Relaxed point defects in GeTeLi6 (I41/amd)

Each is one defect in a periodic cell, named by the atoms that it adds and removes. Nearby atoms may have rearranged, and its site needn't be the most stable one. Unless it was free, the lattice is the bulk crystal's, which may come from another functional.

One Te vacancy (Ge10Li60Te9), relaxed in r2SCAN+rVV10:
79
Lattice="9.6216 3.2072 -6.3622 -3.2072 9.6216 -6.3622 -3.2072 9.6216 6.3622" pbc="T T T"
Ge 6.415 9.649 -9.542
Te 3.207 12.828 -9.546
Li 4.812 8.241 -7.975
Li 1.6 11.012 -7.966
Li 1.594 14.642 -7.955
Li 4.804 17.402 -7.975
Li 4.851 11.068 -7.929
Li 4.846 14.59 -7.931
Li 3.158 12.827 -6.452
Li 3.218 19.222 -6.483
Te 6.407 6.412 -6.368
Ge 3.232 9.644 -6.368
Te -0.002 12.836 -6.356
Ge 3.229 16.012 -6.356
Li 6.416 9.572 -6.273
Li 0.022 9.632 -6.241
Li 0 16.036 -6.247
Li 4.574 4.799 -4.769
Li 8.226 4.824 -4.795
Li -1.812 8.005 -4.795
Li 1.841 8.03 -4.769
Li 4.601 8.009 -4.77
Li -1.82 11.24 -4.798
Li 4.654 11.261 -4.794
Li -1.837 14.443 -4.76
Li 4.654 14.392 -4.795
Li 1.837 17.629 -4.76
Li 4.598 17.644 -4.758
Li 1.82 20.832 -4.798
Li 1.841 11.219 -4.749
Li 1.827 14.431 -4.749
Li 6.424 6.36 -3.273
Li -0.01 6.469 -3.273
Li -0.044 12.784 -3.278
Li 0.044 19.288 -3.278
Ge 3.207 6.414 -3.181
Li -3.207 9.622 -3.188
Te 0.001 9.623 -3.184
Te 6.416 9.621 -3.179
Ge -3.208 12.802 -3.18
Ge 3.234 12.828 -3.182
Te 0 16.036 -3.181
Li 3.152 3.198 -3.09
Li 3.262 9.631 -3.09
Li 3.252 15.992 -3.085
Li -3.252 16.08 -3.085
Li 1.616 1.396 -1.567
Li -1.597 5.049 -1.613
Li 1.592 5.048 -1.593
Li 1.613 7.808 -1.592
Li 4.822 7.781 -1.593
Li -1.639 7.861 -1.568
Li -1.644 11.382 -1.567
Li 1.608 11.438 -1.604
Li 4.798 11.433 -1.567
Li -1.605 14.209 -1.613
Li 1.593 14.199 -1.602
Li 4.796 14.216 -1.564
Li -4.796 17.856 -1.564
Li -1.593 17.873 -1.602
Li -0.01 3.229 -0.121
Li 0.049 9.623 -0.089
Li 0 16.036 -0.115
Ge 0 0 0
Ge -0.022 6.439 0.006
Te 3.209 9.614 0.006
Ge -0.024 12.807 -0.006
Te -3.2 16.038 -0.006
Li 3.186 12.818 0.121
Li -3.209 12.878 0.089
Li -1.391 4.807 1.604
Li 1.38 8.019 1.613
Li -1.446 8.058 1.567
Li -1.446 11.19 1.568
Li 1.366 11.232 1.613
Li -1.394 14.442 1.592
Li -3.207 9.622 3.188
Ge -0.027 9.622 3.18
Te -3.208 12.829 3.184
